Relaxed surfaces of NdNiC2 (Amm2)

Miller indices refer to the conventional cell with roughly a = 3.8 Å, b = 4.5 Å, c = 6.1 Å. A slab's termination, or an adsorbate's site, needn't be the most stable one. Unless it was free, the lattice is the bulk crystal's, which may come from another functional.

A (111) slab (6 C, 3 Nd and 3 Ni atoms), relaxed in RPBE with the first 7 atoms held:
12
Lattice="3.8354 0 0 1.1106 5.348 0 0 0 22.0898" pbc="T T F"
Ni 3.068 0.169 6.735
Nd 1.13 2.568 6.88
C 2.234 5.176 6.979
C 2.987 4.277 7.716
Ni 3.03 2.958 9.18
Nd 4.942 5.346 9.482
C 1.082 2.55 9.612
C 1.896 1.831 10.441
Ni 1.918 0.414 11.792
Nd 3.774 2.78 12.153
C 4.883 5.31 12.238
C 1.907 4.407 12.686

A (111) slab (6 C, 3 Nd and 3 Ni atoms), relaxed in RPBE with the first 5 atoms held:
12
Lattice="3.8354 0 0 1.1106 5.348 0 0 0 22.0898" pbc="T T F"
C 1.91 4.39 6.911
Nd 3.777 2.764 7.445
C 4.886 5.293 7.359
Ni 1.92 0.396 7.808
C 1.897 1.796 9.18
C 1.07 2.485 10.027
Nd 1.147 5.305 10.094
Ni 3.032 2.923 10.438
C 2.996 4.247 11.89
C 2.244 5.157 12.614
Nd 1.134 2.541 12.728
Ni 3.078 0.151 12.85

A (111) slab with H added as an adsorbate (12 C, 1 H, 6 Nd and 6 Ni atoms), relaxed in RPBE with the first 10 atoms held:
25
Lattice="-2.7247 5.348 0 -4.946 -5.348 0 0 0 22.0898" pbc="T T F"
C -6.872 -0.958 6.911
C -3.036 -0.958 6.911
Nd -5.004 -2.584 7.445
C -3.896 -0.055 7.359
C -0.06 -0.055 7.359
Nd -3.894 2.764 7.445
Ni -5.751 0.396 7.808
Ni -1.916 0.396 7.808
C -5.774 1.796 9.18
C -1.938 1.796 9.18
C -3.88 -2.869 10.025
C -2.771 2.492 10.015
Nd -3.797 -0.054 10.08
Nd -7.642 -0.049 10.094
Ni -5.751 -2.423 10.418
Ni -4.638 2.906 10.456
C -5.815 -1.1 11.846
C -1.926 -1.077 11.902
C -6.54 -0.178 12.572
C -2.735 -0.219 12.607
Nd -3.866 -2.806 12.747
Nd -2.681 2.532 12.73
Ni -4.61 0.182 12.802
Ni -0.808 0.187 12.931
H -0.791 1.518 13.896

A (111) slab with N added as an adsorbate (12 C, 1 N, 6 Nd and 6 Ni atoms), relaxed in RPBE with the first 14 atoms held:
25
Lattice="-2.7247 5.348 0 -4.946 -5.348 0 0 0 22.0898" pbc="T T F"
Ni -4.603 0.169 6.735
Ni -0.767 0.169 6.735
Nd -3.816 -2.78 6.88
Nd -2.706 2.568 6.88
C -6.548 -0.172 6.979
C -2.712 -0.172 6.979
C -5.794 -1.071 7.716
C -1.959 -1.071 7.716
Ni -5.751 -2.39 9.18
Ni -4.641 2.958 9.18
Nd -3.84 -0.002 9.482
Nd -0.004 -0.002 9.482
C -3.864 -2.798 9.612
C -2.753 2.55 9.612
C -5.762 1.812 10.399
C -1.943 1.837 10.438
Ni -1.944 0.393 11.75
Ni -5.744 0.396 11.788
C -4.955 -5.311 12.15
C -3.916 -0.065 12.23
Nd -4.987 -2.617 12.268
Nd -3.852 2.807 12.263
C -3.037 -0.951 12.673
C -6.949 -0.829 12.908
N -1.888 3.43 13.601

A (111) slab with N added as an adsorbate (12 C, 1 N, 6 Nd and 6 Ni atoms), relaxed in RPBE with the first 10 atoms held:
25
Lattice="-2.7247 5.348 0 -4.946 -5.348 0 0 0 22.0898" pbc="T T F"
C -6.872 -0.958 6.911
C -3.036 -0.958 6.911
Nd -5.004 -2.584 7.445
C -3.896 -0.055 7.359
C -0.06 -0.055 7.359
Nd -3.894 2.764 7.445
Ni -5.751 0.396 7.808
Ni -1.916 0.396 7.808
C -5.774 1.796 9.18
C -1.938 1.796 9.18
C -3.868 -2.832 9.999
C -2.763 2.506 10.005
Nd -3.855 -0.039 10.111
Nd -2.711 5.299 10.1
Ni -5.744 -2.411 10.424
Ni -4.637 2.955 10.401
C -5.755 -1.012 11.84
C -1.989 -1.017 11.763
C -2.719 -0.182 12.541
C -6.559 -0.215 12.596
Ni -0.748 0.092 12.818
Nd -3.734 -2.814 12.93
Nd -2.764 2.483 12.938
Ni -4.619 0.196 12.96
N -4.619 1.848 13.91
